Relaxed point defects in BaCu2O2 (I41/amd)

Each is one defect in a periodic cell, named by the atoms that it adds and removes. Nearby atoms may have rearranged, and its site needn't be the most stable one. Unless it was free, the lattice is the bulk crystal's, which may come from another functional.

One O vacancy (Ba10Cu20O19, charge +2), loosely relaxed in r2SCAN+rVV10:
49
Lattice="0 0 10.0228 -8.5247 -2.8416 5.0114 2.8416 -8.5247 5.0114" pbc="T T T"
Ba -0.002 -1.512 1.268
Ba -2.844 -1.504 3.82
O -0.016 -1.538 3.93
Cu 0.034 -5.723 5.027
Cu 0.012 -2.944 5.058
Cu -5.711 -2.758 5.083
O 0.041 -4.347 6.218
O -5.696 -4.165 6.232
Ba -2.836 -4.276 6.312
O -2.82 -7.119 6.444
O -2.867 -1.398 6.417
Cu -4.224 -7.156 7.6
Cu -1.387 -7.115 7.572
Cu 1.451 -7.106 7.55
Cu -1.464 -1.379 7.567
O -5.681 -7.174 8.687
O 0.047 -7.119 8.686
O -0.023 -1.372 8.673
Ba -5.668 -4.33 8.82
Ba -0.008 -4.195 8.812
O -2.889 -9.923 8.881
O -2.848 -4.261 8.926
Cu -2.847 -8.488 9.996
Cu -2.829 -5.697 10.043
Cu -2.848 -2.842 10.065
O -2.815 -7.115 11.196
O -2.845 -1.407 11.197
Ba -0.072 -7.121 11.289
Ba -5.675 -7.019 11.313
O -5.681 -9.939 11.365
O 0.016 -4.324 11.421
O -5.699 -4.187 11.429
Cu -1.488 -9.935 12.513
Cu -7.131 -4.189 12.544
Cu -4.259 -4.245 12.547
Cu -4.283 -9.95 12.556
Cu -1.409 -4.294 12.562
Cu 1.427 -4.336 12.559
O -2.874 -9.946 13.688
O -2.842 -4.285 13.693
O 0.028 -7.125 13.889
Ba -2.841 -7.045 13.856
O -5.668 -6.968 13.972
Cu -5.665 -11.094 14.228
Cu -5.701 -8.778 14.233
Cu 0.013 -8.545 15.025
Cu -5.684 -5.538 15.062
Ba -2.756 -9.93 16.301
Ba -5.685 -9.958 18.815

One O vacancy (Ba10Cu20O19, charge +1, atomic moments summing to 0.7 μB), loosely relaxed in r2SCAN+rVV10:
49
Lattice="0 0 10.0228 -8.5247 -2.8416 5.0114 2.8416 -8.5247 5.0114" pbc="T T T"
Ba 0.002 -1.465 1.269
Ba -2.845 -1.473 3.775
O -0.005 -1.497 3.903
Cu 0.022 -5.693 5.01
Cu 0.014 -2.899 5.049
Cu -5.681 -2.806 5.058
O 0.038 -4.312 6.198
O -5.674 -4.213 6.213
Ba -2.831 -4.268 6.286
O -2.853 -7.111 6.394
O -2.836 -1.393 6.378
Cu -4.258 -7.157 7.546
Cu -1.432 -7.104 7.533
Cu -4.279 -1.426 7.493
Cu -1.432 -1.383 7.528
Cu 1.463 -7.106 7.637
O -5.683 -7.177 8.678
O -0.028 -7.106 8.679
O -0.015 -1.37 8.666
Ba -5.676 -4.315 8.81
Ba -0.01 -4.209 8.8
O -2.882 -9.946 8.882
O -2.856 -4.264 8.903
Cu -2.834 -8.522 10.015
Cu -2.84 -5.689 10.038
Cu -2.851 -2.839 10.036
O -2.806 -7.117 11.175
O -2.846 -1.405 11.167
Ba -5.673 -7.05 11.31
Ba -0.048 -7.106 11.276
O -5.686 -9.936 11.417
O 0.012 -4.29 11.405
O -5.693 -4.197 11.414
Cu -1.413 -4.282 12.543
Cu -7.123 -4.197 12.535
Cu -4.252 -4.247 12.528
Cu -4.306 -9.954 12.638
Cu 1.419 -4.317 12.553
O -2.817 -9.967 13.684
O -2.84 -4.279 13.68
Ba -2.841 -7.059 13.812
O 0.024 -7.104 13.88
O -5.69 -7.015 13.933
Cu -5.678 -11.087 14.492
Cu -5.699 -8.792 14.486
Cu 0.005 -8.533 15.009
Cu -5.684 -5.625 15.087
Ba -2.777 -9.932 16.292
Ba -5.681 -9.954 18.835

One Ba vacancy (Ba9Cu20O20, charge -2), relaxed in r2SCAN+rVV10:
49
Lattice="0 0 10.0228 -8.5247 -2.8416 5.0114 2.8416 -8.5247 5.0114" pbc="T T T"
Ba -0.024 -1.523 1.237
Ba -2.851 -1.425 3.747
O -0.007 -1.408 3.897
Cu -0.126 -5.705 4.946
Cu -0.078 -2.867 4.991
Cu -5.725 -2.797 5.131
O -0.292 -4.298 6.069
O -2.758 -7.02 6.211
Ba -2.936 -4.228 6.249
O -5.74 -4.194 6.318
O -2.848 -1.404 6.37
Cu -4.262 -7.081 7.253
Cu -1.384 -7.061 7.423
Cu 1.471 -7.19 7.54
Cu -1.437 -1.408 7.542
O -5.672 -7.116 8.415
Ba 0.265 -4.269 8.544
O -0.001 -7.114 8.615
O -0.021 -1.463 8.684
O -2.884 -4.251 8.833
O -2.87 -9.956 8.924
Ba -5.691 -9.683 8.994
Ba -5.688 -4.533 8.982
Cu -2.768 -8.5 10.015
Cu -2.735 -5.664 9.969
Cu -2.849 -2.839 9.982
Cu -8.475 -2.878 10.122
O -2.531 -7.07 11.089
O -0.066 -4.33 11.225
O -2.832 -1.426 11.151
Ba 0.105 -7.133 11.258
O -5.722 -3.944 11.448
O -5.641 -10.255 11.454
Cu -1.462 -4.314 12.414
Cu -7.152 -4.165 12.535
Cu -4.284 -4.189 12.509
Cu -4.224 -10.058 12.559
Cu -1.413 -9.936 12.56
Ba -3.123 -7.103 13.555
O -2.842 -4.291 13.617
O -2.825 -9.926 13.712
O -0.01 -7.127 13.844
O -5.7 -7.106 14.131
Cu -0.01 -8.554 14.975
Cu -5.66 -8.522 15.282
Cu -5.708 -5.705 15.303
O -5.593 -10.019 16.337
Ba -2.811 -9.841 16.3
Cu -7.088 -7.136 17.285

One Cu vacancy (Ba10Cu19O20, charge -1), loosely relaxed in r2SCAN+rVV10:
49
Lattice="0 0 10.0228 -8.5247 -2.8416 5.0114 2.8416 -8.5247 5.0114" pbc="T T T"
Ba -0.016 -1.391 1.215
Cu 1.421 -4.26 2.504
O -0.041 -1.665 3.708
Ba -2.728 -1.418 3.767
Cu -0.009 -3.004 4.901
Cu 0.023 -5.739 5.012
Cu -5.667 -2.803 5.043
O 0.026 -4.328 6.166
O -5.668 -4.226 6.182
Ba -2.865 -4.267 6.284
O -2.847 -7.069 6.361
O -2.832 -1.413 6.383
Cu -4.273 -7.077 7.514
Cu -1.443 -7.115 7.524
Cu 1.395 -7.079 7.487
Cu -1.439 -1.452 7.553
O -0.007 -7.142 8.645
O 0.008 -1.486 8.644
O -5.685 -7.077 8.675
Ba -0.013 -4.274 8.766
Ba -5.872 -4.226 8.805
O -2.819 -9.941 8.876
O -2.881 -4.261 8.879
Cu -2.806 -8.513 10.01
Cu -2.84 -5.681 10.021
Cu -2.874 -2.852 10.033
O -2.799 -7.102 11.162
Ba 0.191 -7.137 11.24
O -2.861 -1.425 11.168
Ba -5.666 -7.083 11.28
O -5.689 -9.877 11.396
O 0.002 -4.288 11.368
O -5.674 -4.221 11.395
Cu -4.242 -9.909 12.489
Cu -1.42 -9.944 12.528
Cu -1.41 -4.289 12.529
Cu -4.239 -4.25 12.519
Cu -7.075 -4.281 12.554
O -2.85 -9.949 13.659
O -2.835 -4.296 13.681
Ba -2.818 -7.093 13.752
O -0.013 -7.139 13.862
O -5.707 -7.034 13.875
Cu -0.014 -8.563 14.999
Cu -5.705 -5.624 15.031
Cu -5.673 -8.36 15.138
Ba -2.956 -9.95 16.28
O -5.642 -9.701 16.329
Ba -5.662 -9.975 18.817

One interstitial O atom (Ba10Cu20O21, charge -2), loosely relaxed in r2SCAN+rVV10:
51
Lattice="0 0 10.0228 -8.5247 -2.8416 5.0114 2.8416 -8.5247 5.0114" pbc="T T T"
Ba 0.086 -1.509 1.341
Ba -2.949 -1.469 3.686
O -0.056 -1.415 3.924
Cu -0.191 -5.649 4.878
Cu -5.743 -2.899 5.004
Cu -0.109 -2.842 5.041
O -0.215 -4.301 6.128
O -5.701 -4.26 6.249
Ba -2.977 -4.218 6.244
O -2.87 -6.89 6.284
O -2.793 -1.408 6.327
Cu 1.465 -7.277 7.523
Cu -4.264 -7.077 7.461
Cu -1.468 -7.023 7.473
Cu -1.467 -1.492 7.573
O -5.644 -7.271 8.646
O -0.01 -7.187 8.565
O -2.997 -10.031 8.818
Ba -0.108 -4.355 8.795
O -0.086 -1.613 8.754
O -2.806 -4.284 8.899
Ba -5.541 -4.442 9.118
Cu -2.744 -8.632 9.941
Cu -2.783 -2.809 9.986
Cu -2.73 -5.801 10.065
O -2.203 -7.343 11.045
O -2.691 -1.339 11.076
Ba 0.262 -7.144 11.199
O -4.393 -5.723 11.245
Ba -6.024 -7.444 11.267
O -5.653 -10.148 11.355
O 0.027 -4.278 11.416
O -5.996 -3.527 11.476
Cu -4.404 -4.056 12.402
Cu -4.211 -10.049 12.474
Cu -1.39 -9.916 12.486
Cu -1.435 -4.247 12.513
Cu -7.242 -4.191 12.577
Ba -3.065 -6.885 13.399
O -2.813 -9.972 13.617
O -2.905 -4.156 13.597
O -0.122 -7.062 13.768
O -5.836 -7.029 13.883
Cu 0.037 -8.483 14.892
Cu -5.573 -11.308 15.007
Cu -5.651 -8.432 15.011
Cu -5.763 -5.662 15.091
O -5.471 -9.853 16.124
Ba -2.712 -9.628 16.164
Cu -7.083 -7.162 17.57
Ba -5.638 -10.053 18.733

One interstitial O atom (Ba10Cu20O21, charge -1, atomic moments summing to 1 μB), loosely relaxed in r2SCAN+rVV10:
51
Lattice="0 0 10.0228 -8.5247 -2.8416 5.0114 2.8416 -8.5247 5.0114" pbc="T T T"
Ba 0.063 -1.451 1.349
Cu 1.432 -4.299 2.533
Ba -2.874 -1.391 3.689
O -0.054 -1.427 3.933
Cu -0.116 -5.68 4.942
Cu -5.712 -2.974 5
Cu -0.058 -2.852 5.057
O -0.106 -4.306 6.159
Ba -2.896 -4.215 6.238
O -2.85 -6.928 6.257
O -5.677 -4.299 6.27
O -2.83 -1.4 6.32
Cu -4.253 -7.078 7.431
Cu 1.441 -7.172 7.502
Cu -1.465 -7.017 7.466
Cu -4.271 -1.436 7.456
Cu -1.533 -1.454 7.597
O -5.629 -7.217 8.626
O -0.02 -7.124 8.579
O -2.947 -10.157 8.768
Ba -0.039 -4.291 8.81
O -0.162 -1.546 8.788
O -2.77 -4.336 8.884
Ba -5.544 -4.365 9.016
Cu -2.748 -8.759 9.906
Cu -2.733 -5.895 9.971
Cu -2.786 -2.836 9.952
O -2.314 -7.416 10.99
O -2.766 -1.401 11.084
Ba -5.897 -7.305 11.247
Ba 0.198 -7.126 11.217
O -4.141 -5.527 11.264
O -5.671 -10.029 11.352
O -0.016 -4.256 11.448
O -6.054 -3.674 11.458
Cu -4.244 -10.027 12.491
Cu -4.537 -4.101 12.476
Cu -7.347 -4.17 12.582
Cu -1.465 -4.201 12.559
Ba -2.958 -6.917 13.451
O -2.832 -10.057 13.62
O -2.986 -4.129 13.592
O -0.115 -7.082 13.811
O -5.747 -7.026 13.861
Cu -0.002 -8.53 14.915
Cu -5.614 -11.313 15.01
Cu -5.644 -8.45 14.98
Cu -5.707 -5.698 15.113
O -5.54 -9.858 16.123
Ba -2.776 -9.673 16.163
Ba -5.653 -10.008 18.754

One interstitial Ba atom (Ba11Cu20O20, charge +2), loosely relaxed in r2SCAN+rVV10:
51
Lattice="0 0 10.0228 -8.5247 -2.8416 5.0114 2.8416 -8.5247 5.0114" pbc="T T T"
Ba -0.006 -1.372 1.235
Cu -0.897 -4.285 3.404
Ba -2.872 -1.329 3.701
O -0.099 -1.446 3.897
Cu -5.679 -2.826 5.13
Cu -0.013 -2.79 5.134
Cu -0.033 -0.038 5.057
Cu 0.027 -5.699 5.167
O -5.728 -4.274 6.244
O -2.797 -7.149 6.286
Ba -2.806 -4.22 6.259
O 0.112 -4.231 6.254
O -2.851 -1.319 6.257
Cu -4.276 -7.109 7.358
Cu -1.364 -7.079 7.412
Cu -1.416 -1.395 7.391
Cu 1.429 -7.072 7.529
O -5.653 -7.12 8.56
O -0.015 -7.065 8.646
O -0.026 -1.431 8.566
Ba -5.787 -4.287 8.798
O -3.006 -4.28 8.768
Ba 0.079 -4.238 8.807
O -2.842 -9.955 8.967
Cu -2.887 -6.21 9.141
Cu -2.89 -2.329 9.101
Cu -2.819 -8.524 10.111
O -2.798 -6.916 10.997
O -2.844 -1.605 10.977
Ba -5.634 -7.117 11.266
Ba 0.031 -7.064 11.306
Ba -2.82 -4.232 11.283
O -5.676 -9.925 11.4
O -5.503 -4.256 11.564
O -0.175 -4.209 11.565
Cu -1.473 -9.935 12.363
Cu -7.114 -4.266 12.441
Cu -4.229 -9.959 12.5
Cu -4.782 -4.285 13.42
O -2.799 -10.006 13.63
Ba -2.828 -7.179 13.751
O -2.85 -4.409 13.779
O -5.681 -7.088 13.928
O -0.005 -7.074 13.993
Cu -5.659 -8.518 15.063
Cu -0.001 -8.535 15.089
Cu -5.677 -5.733 15.165
O -5.659 -9.956 16.18
Ba -2.865 -9.963 16.3
Cu -7.087 -7.076 17.447
Ba -5.673 -9.932 18.794

One interstitial Ba atom (Ba11Cu20O20, charge +3, atomic moments summing to 1 μB), loosely relaxed in r2SCAN+rVV10:
51
Lattice="0 0 10.0228 -8.5247 -2.8416 5.0114 2.8416 -8.5247 5.0114" pbc="T T T"
Ba -0.007 -1.363 1.24
Cu -0.897 -4.284 3.422
Ba -2.864 -1.32 3.692
O -0.091 -1.444 3.914
Cu -5.676 -2.823 5.133
Cu -0.011 -2.792 5.14
Cu -0.022 -0.045 5.084
Cu 0.02 -5.704 5.18
O -5.73 -4.27 6.243
O -2.796 -7.136 6.277
Ba -2.805 -4.209 6.259
O 0.107 -4.23 6.256
O -2.852 -1.319 6.253
Cu -4.288 -7.093 7.327
Cu -1.36 -7.077 7.395
Cu -1.414 -1.398 7.38
Cu 1.426 -7.065 7.522
O -5.647 -7.107 8.549
O -0.019 -7.063 8.636
O -0.027 -1.433 8.558
Ba -5.78 -4.283 8.801
O -2.984 -4.306 8.775
Ba 0.08 -4.242 8.809
O -2.836 -9.958 8.968
Cu -2.882 -6.247 9.124
Cu -2.886 -2.331 9.089
Cu -2.818 -8.528 10.109
O -2.803 -6.912 10.976
O -2.845 -1.615 10.951
Ba -5.639 -7.128 11.267
Ba 0.037 -7.071 11.306
Ba -2.821 -4.233 11.283
O -5.672 -9.922 11.406
O -5.496 -4.261 11.587
O -0.188 -4.213 11.592
Cu -1.469 -9.935 12.359
Cu -7.121 -4.265 12.43
Cu -4.222 -9.957 12.5
Cu -4.821 -4.299 13.437
O -2.79 -10.009 13.623
Ba -2.825 -7.183 13.742
O -2.873 -4.409 13.768
O -5.676 -7.084 13.943
O -0.009 -7.069 13.996
Cu -5.658 -8.506 15.088
Cu -0.003 -8.533 15.086
Cu -5.677 -5.734 15.179
O -5.655 -9.953 16.189
Ba -2.862 -9.951 16.296
Cu -7.087 -7.071 17.446
Ba -5.679 -9.925 18.797

One interstitial Cu atom (Ba10Cu21O20, charge +1), loosely relaxed in r2SCAN+rVV10:
51
Lattice="0 0 10.0228 -8.5247 -2.8416 5.0114 2.8416 -8.5247 5.0114" pbc="T T T"
Ba -0.035 -1.411 1.205
Ba -2.853 -1.417 3.708
O -0.082 -1.418 3.853
Cu 0.005 -5.565 4.99
Cu -5.673 -2.932 4.994
Cu -0.015 -2.795 5.051
O -5.674 -4.306 6.192
O 0.045 -4.204 6.202
O -2.827 -1.399 6.333
O -2.855 -7.101 6.359
Ba -2.816 -4.266 6.361
Cu -4.281 -7.086 7.502
Cu -1.461 -7.084 7.539
Cu 1.421 -7.092 7.481
Cu -4.231 -1.444 7.5
Cu -1.422 -1.437 7.496
O -5.73 -7.117 8.613
O -0.004 -7.094 8.624
O 0.014 -1.447 8.612
O -2.86 -10.091 8.806
Ba -5.817 -4.275 8.771
Ba 0.035 -4.265 8.811
O -2.965 -4.266 8.972
Cu -2.817 -6.06 9.621
Cu -2.82 -2.446 9.575
Cu -2.836 -8.701 9.981
Cu 2.813 -8.513 9.996
Cu -3.5 -4.239 10.942
O -2.784 -7.25 11.065
O -2.806 -1.288 11.056
Ba -5.648 -7.135 11.243
Ba 0 -7.115 11.235
O -5.677 -9.938 11.354
O -0.13 -4.233 11.429
O -5.544 -4.25 11.464
Cu -4.249 -9.965 12.484
Cu -7.065 -4.264 12.51
Cu -1.537 -4.263 12.577
Cu 1.313 -4.262 12.554
Cu -4.487 -4.271 13.028
O -2.831 -9.99 13.629
Ba -2.837 -7.113 13.733
O -0.039 -6.951 13.835
O -5.698 -7.098 13.873
O -2.841 -4.287 13.851
Cu -5.681 -8.523 15.011
Cu 0.005 -8.362 14.979
Cu -5.669 -5.698 15.04
O -5.65 -9.942 16.149
Ba -2.82 -9.912 16.239
Ba -5.689 -9.949 18.755

O in place of one Ba atom (Ba9Cu20O21, charge -2), loosely relaxed in r2SCAN+rVV10:
50
Lattice="0 0 10.0228 -8.5247 -2.8416 5.0114 2.8416 -8.5247 5.0114" pbc="T T T"
Ba -0.069 -1.539 1.22
Ba -2.861 -1.418 3.726
O -0.019 -1.455 3.87
Cu -0.15 -5.721 4.897
Cu -0.115 -2.918 4.948
Cu -5.747 -2.686 5.144
Cu 0.036 -0.139 5.138
O -0.359 -4.335 6.031
O -2.789 -7.005 6.185
Ba -2.964 -4.205 6.217
O -5.773 -4.063 6.353
O -2.858 -1.408 6.367
Cu -4.277 -7.075 7.237
Cu -1.388 -7.038 7.374
Cu 1.476 -7.186 7.515
Cu -1.446 -1.42 7.546
O -5.684 -7.111 8.387
Ba 0.248 -4.267 8.498
O -0.007 -7.101 8.575
O -0.025 -1.49 8.686
O -2.923 -4.231 8.789
O -2.873 -9.892 8.889
Ba -5.695 -9.68 9.013
Ba -5.708 -4.536 9
Cu -2.742 -5.616 9.95
Cu -2.866 -2.809 9.919
Cu -2.769 -8.431 9.968
O -2.502 -7.021 11.056
O -2.844 -1.413 11.111
Ba 0.1 -7.157 11.225
O -0.058 -4.359 11.201
O -5.638 -10.315 11.438
O -5.733 -3.901 11.449
Cu 1.43 -4.301 12.253
Cu -1.454 -4.327 12.4
Cu -4.295 -4.17 12.505
Cu -4.239 -10.061 12.557
Cu -1.428 -9.917 12.558
Cu -7.143 -4.162 12.558
O -5.705 -7.163 12.876
Ba -3.132 -7.099 13.516
O -2.841 -4.273 13.595
O -2.845 -9.872 13.707
O 0.027 -7.126 13.786
O -5.726 -7.118 14.403
Cu -0.004 -8.547 14.921
Cu -5.735 -5.544 15.335
Cu -5.651 -8.672 15.367
Ba -2.789 -9.839 16.272
O -5.588 -10.157 16.397

O in place of one Ba atom (Ba9Cu20O21, charge -3, atomic moments summing to 0.8 μB), loosely relaxed in r2SCAN+rVV10:
50
Lattice="0 0 10.0228 -8.5247 -2.8416 5.0114 2.8416 -8.5247 5.0114" pbc="T T T"
Ba -0.069 -1.663 1.197
Ba -2.848 -1.419 3.72
O -0.056 -1.41 3.877
Cu -0.143 -5.719 4.84
Cu -0.15 -2.911 4.909
Cu -5.732 -2.686 5.209
Cu 0.036 -0.127 5.19
O -0.412 -4.339 5.973
Ba -2.973 -4.223 6.228
O -2.807 -6.951 6.268
O -5.78 -4.047 6.442
O -2.872 -1.415 6.362
Cu -4.267 -7.03 7.384
Cu -1.396 -7.003 7.446
Cu 1.502 -7.291 7.488
Cu -1.45 -1.485 7.527
Ba 0.535 -4.315 8.337
O -5.704 -7.094 8.514
O 0.043 -7.114 8.573
O -0.019 -1.598 8.649
O -3.057 -4.198 8.785
O -2.821 -9.923 8.909
Ba -5.638 -9.632 9.08
Ba -5.765 -4.547 9.069
Cu -2.714 -8.406 9.916
Cu -2.736 -5.608 9.878
Cu -2.927 -2.787 9.915
O -2.444 -6.993 11.001
O -2.848 -1.409 11.124
Ba 0.122 -7.148 11.239
O -0.055 -4.417 11.254
O -5.615 -10.499 11.435
O -5.755 -3.728 11.45
O -5.707 -7.207 12.031
Cu -1.462 -4.376 12.438
Cu 1.389 -4.322 12.389
Cu -4.229 -10.127 12.539
Cu -7.167 -4.1 12.522
Cu -4.33 -4.082 12.491
Cu -1.435 -9.897 12.562
Ba -3.411 -7.078 13.358
O -2.888 -4.278 13.583
O -2.863 -9.794 13.691
O 0.174 -7.145 13.792
O -5.707 -7.111 14.542
Cu 0.053 -8.543 14.937
Cu -5.656 -8.59 15.564
Cu -5.72 -5.63 15.564
Ba -2.791 -9.71 16.256
O -5.575 -10.165 16.476

O in place of one Cu atom (Ba10Cu19O21, charge -1), loosely relaxed in r2SCAN+rVV10:
50
Lattice="0 0 10.0228 -8.5247 -2.8416 5.0114 2.8416 -8.5247 5.0114" pbc="T T T"
Ba -0.027 -1.325 1.186
O -0.041 -2.11 3.611
Ba -2.731 -1.382 3.767
O -0.063 -0.566 3.762
Cu -0.029 -3.2 5.042
Cu 0.004 -5.859 5.14
Cu -5.652 -2.733 5.059
O -5.712 -4.148 6.211
O -0.022 -4.465 6.318
Ba -2.918 -4.276 6.304
O -2.876 -7.069 6.394
O -2.813 -1.445 6.377
Cu -7.09 -7.088 7.548
Cu 1.416 -7.043 7.536
Cu -1.423 -1.449 7.545
Cu -1.464 -7.093 7.554
Cu -4.283 -7.039 7.577
O 0.015 -1.432 8.644
O -0.022 -7.087 8.667
O -5.699 -7.015 8.736
Ba -5.9 -4.189 8.84
O -2.767 -9.895 8.867
O -2.927 -4.244 8.891
Ba -0.025 -4.248 8.851
Cu -2.772 -8.477 10.012
Cu -2.851 -5.664 10.03
Cu -2.906 -2.852 10.058
O -2.786 -7.079 11.178
Ba 0.251 -7.144 11.236
O -2.868 -1.426 11.186
Ba -5.63 -7.078 11.327
O -5.675 -9.819 11.422
O 0.019 -4.328 11.408
O -5.664 -4.206 11.408
Cu -4.24 -9.866 12.541
Cu -1.398 -9.925 12.529
Cu -1.415 -4.286 12.528
Cu -4.229 -4.215 12.536
Cu -7.065 -4.254 12.559
O -2.813 -9.891 13.679
O -2.823 -4.253 13.7
Ba -2.789 -7.062 13.768
O 0.011 -7.154 13.871
O -5.691 -6.946 13.902
Cu -0.014 -8.591 14.99
Cu -5.702 -5.537 15.049
Cu -5.645 -8.254 15.179
Ba -2.979 -9.921 16.282
O -5.623 -9.579 16.391
Ba -5.649 -9.927 18.852

O in place of one Cu atom (Ba10Cu19O21, charge -3), loosely relaxed in r2SCAN+rVV10:
50
Lattice="0 0 10.0228 -8.5247 -2.8416 5.0114 2.8416 -8.5247 5.0114" pbc="T T T"
Ba -0.068 -1.481 1.167
O -0.001 -2.67 3.437
Ba -2.288 -1.308 3.835
Cu -0.123 -3.662 4.902
Cu -5.758 -2.79 5.193
Cu -0.036 -6.154 5.338
O -5.828 -4.225 6.34
O -2.891 -7.014 6.422
O -0.438 -4.661 6.35
Ba -3.069 -4.218 6.397
O -2.92 -1.416 6.409
Cu 1.46 -6.99 7.435
Cu -4.346 -7.013 7.546
Cu -1.488 -1.441 7.541
Cu -1.459 -7.052 7.587
O 2.74 -8.475 8.173
O 0.003 -1.425 8.572
O -5.775 -7.056 8.665
O 0.013 -7.091 8.663
Ba 0.196 -4.278 8.725
O -2.589 -4.214 8.894
Ba -6.482 -3.983 8.923
O -2.875 -9.989 8.966
Cu -2.652 -5.671 9.974
Cu -2.736 -8.542 10.069
Cu -2.836 -2.924 10.135
O -2.664 -7.069 11.157
Ba 0.256 -7.098 11.237
Ba -5.442 -6.852 11.208
O -5.699 -9.337 11.251
O -0.074 -4.469 11.261
O -2.905 -1.515 11.3
O -5.622 -4.035 11.43
Cu 1.357 -4.241 12.444
Cu -1.539 -9.894 12.541
Cu -4.375 -9.749 12.514
Cu -1.481 -4.313 12.462
Cu -7.066 -4.167 12.519
Cu -4.213 -4.099 12.609
O -2.924 -9.812 13.722
Ba -2.755 -7.031 13.781
O -2.818 -4.252 13.758
O 0.04 -7.312 13.899
O -5.556 -6.95 13.931
Cu -0.014 -8.729 15.039
Cu -5.561 -8.359 15.134
Cu -5.701 -5.624 15.18
O -5.52 -9.746 16.292
Ba -2.828 -9.791 16.393
Ba -5.695 -9.886 18.822

O in place of one Cu atom (Ba10Cu19O21, charge -2, atomic moments summing to 1 μB), loosely relaxed in r2SCAN+rVV10:
50
Lattice="0 0 10.0228 -8.5247 -2.8416 5.0114 2.8416 -8.5247 5.0114" pbc="T T T"
Ba -0.054 -1.482 1.158
O 0.002 -2.536 3.47
Ba -2.395 -1.345 3.839
Cu -0.073 -3.573 4.905
Cu -5.686 -2.802 5.14
Cu -0.015 -6.098 5.273
O -0.233 -4.634 6.348
O -5.78 -4.23 6.285
O -2.885 -7.022 6.414
Ba -3 -4.24 6.392
O -2.914 -1.431 6.424
Cu 1.445 -7.057 7.468
Cu -1.481 -1.439 7.55
Cu -1.463 -7.065 7.577
Cu -4.328 -7.006 7.552
O 2.697 -8.422 8.181
O 0.013 -1.414 8.575
O -0.001 -7.108 8.664
O -5.747 -7.014 8.688
Ba 0.135 -4.253 8.785
O -2.792 -9.976 8.939
O -2.649 -4.251 8.911
Ba -6.355 -4.023 8.882
Cu -2.723 -5.694 10.009
Cu -2.741 -8.542 10.064
Cu -2.85 -2.927 10.126
O -2.733 -7.099 11.182
Ba -5.514 -6.858 11.237
O -5.763 -9.386 11.281
Ba 0.244 -7.103 11.252
O -0.06 -4.452 11.324
O -2.899 -1.508 11.277
O -5.62 -4.047 11.411
Cu -1.544 -9.915 12.533
Cu -1.48 -4.316 12.494
Cu -7.063 -4.163 12.509
Cu 1.35 -4.238 12.525
Cu -4.465 -9.805 12.562
Cu -4.219 -4.115 12.599
O -2.955 -9.831 13.685
Ba -2.768 -7.038 13.782
O -2.829 -4.246 13.763
O 0.055 -7.301 13.895
O -5.591 -6.977 13.894
Cu -0.002 -8.719 15.025
Cu -5.591 -8.351 15.124
Cu -5.691 -5.617 15.107
O -5.554 -9.72 16.293
Ba -2.844 -9.804 16.356
Ba -5.641 -9.881 18.81

Ba in place of one O atom (Ba11Cu20O19, charge +2), loosely relaxed in r2SCAN+rVV10:
50
Lattice="0 0 10.0228 -8.5247 -2.8416 5.0114 2.8416 -8.5247 5.0114" pbc="T T T"
Ba -0.054 -1.336 1.28
O 0.074 -1.492 3.782
Ba -2.972 -1.396 3.811
Cu 0.014 -3.399 4.153
Cu 0.001 -5.675 5.134
Cu -5.723 -2.761 5.156
O 0.009 -4.072 6.032
Ba -2.848 -4.256 6.266
O -5.631 -4.197 6.28
Ba -0.027 -1.462 6.309
O -2.89 -7.045 6.354
O -2.645 -1.364 6.542
Cu -4.301 -7.073 7.502
Cu -1.461 -7.075 7.477
Cu 1.359 -7.05 7.47
Cu -1.951 -1.409 8.44
O -5.721 -7.114 8.639
O -0.069 -7.13 8.632
Ba 0.007 -4.298 8.763
Ba -5.621 -4.205 8.821
O -0.004 -1.491 8.8
O -2.948 -9.945 8.914
O -2.833 -4.171 8.93
Cu -2.903 -8.512 10.044
Cu -2.843 -5.607 10.053
Cu -2.864 -2.839 10.189
O -2.839 -7.063 11.147
O -5.726 -9.803 11.325
Ba -0.086 -7.058 11.285
Ba -5.67 -7.03 11.309
O 0.007 -4.264 11.31
O -2.957 -1.373 11.283
O -5.895 -4.149 11.588
Cu -4.257 -9.862 12.448
Cu -4.275 -4.179 12.448
Cu -1.458 -4.211 12.398
Cu -1.396 -9.9 12.454
Cu -6.582 -4.235 13.456
O -2.818 -9.904 13.581
O -2.84 -4.211 13.588
Ba -2.88 -7.039 13.768
O 0.009 -7.082 13.982
O -5.711 -6.987 13.964
Cu -5.679 -10.949 14.193
Cu -5.71 -8.753 14.606
Cu -0.041 -8.46 15.168
Cu -5.71 -5.661 15.204
Ba -2.864 -9.845 16.249
Cu -7.06 -7.083 17.416
Ba -5.727 -9.869 18.84

Ba in place of one Cu atom (Ba11Cu19O20, charge +1), loosely relaxed in r2SCAN+rVV10:
50
Lattice="0 0 10.0228 -8.5247 -2.8416 5.0114 2.8416 -8.5247 5.0114" pbc="T T T"
Ba 0.068 -1.456 1.231
Cu 1.417 -4.278 2.522
O -0.384 -1.839 3.671
Ba -2.944 -1.488 3.821
Cu -0.042 -3.257 4.727
Cu -5.705 -2.73 5.033
Cu -0.002 -5.871 5.063
O 0.066 -4.416 6.155
Ba -2.72 -4.215 6.183
O -5.59 -4.129 6.178
O -2.727 -6.968 6.425
O -2.883 -1.362 6.475
Cu -4.205 -7.116 7.494
Cu 1.437 -7.116 7.463
Cu -1.339 -7.068 7.618
Cu -4.299 -1.464 7.644
Cu -1.493 -1.427 7.64
O -5.636 -7.142 8.643
O 0.123 -7.246 8.705
Ba -5.388 -4.458 8.71
O -0.008 -1.51 8.681
O -2.944 -9.904 8.827
Ba 0.069 -4.289 8.783
O -2.72 -4.321 8.854
Cu -2.922 -8.505 9.999
Cu -2.813 -5.713 10.04
Cu -2.753 -2.924 10.045
Ba -8.115 -2.78 9.982
O -2.957 -7.122 11.183
O -2.734 -1.499 11.189
Ba -5.741 -7.08 11.263
Ba -0.142 -7.045 11.317
O -5.859 -3.971 11.276
O -5.665 -9.846 11.36
O -0.026 -4.246 11.399
Cu -4.151 -9.971 12.35
Cu -4.363 -4.203 12.341
Cu -1.512 -4.272 12.476
Cu -7.066 -4.208 12.635
O -3 -4.358 13.556
O -2.957 -10.156 13.733
Ba -2.919 -7.078 13.788
O -0.077 -7.235 13.892
O -5.656 -6.922 13.874
Cu 0.066 -8.672 14.973
Cu -5.641 -5.485 14.989
Cu -5.754 -8.088 15.291
Ba -2.56 -9.71 16.317
O -6.041 -9.475 16.399
Ba -5.701 -9.964 18.824
